Relaxed structures from a DFT study of gaseous SiH2(NH2)2; name: diaminosilane

They can include metastable forms and fragments. An ion may have rearranged or come apart. Learned potentials proposed many of the starting structures.

The neutral form of SiH2(NH2)2 (6 H, 2 N and 1 Si atoms, singlet), relaxed in ωB97X-D3(BJ):
9
pbc="F F F"
Si 0.018 -0.154 -0.535
H 1.076 0.214 -1.517
H -0.98 -1.008 -1.237
N 0.894 -0.887 0.744
H 0.435 -1.265 1.556
H 1.799 -1.297 0.588
N -0.924 1.129 0.1
H -0.51 1.891 0.613
H -1.808 1.378 -0.31

The cation of SiH2(NH2)2 (6 H, 2 N and 1 Si atoms, charge +1, doublet), relaxed in ωB97X-D3(BJ):
9
pbc="F F F"
Si 0.014 -0.306 -0.812
H 0.94 0.262 -1.794
H -0.889 -1.39 -1.203
N 0.863 -0.717 0.667
H 0.452 -1.297 1.392
H 1.669 -0.198 1
N -0.874 0.969 0.002
H -1.697 0.79 0.569
H -0.479 1.888 0.178
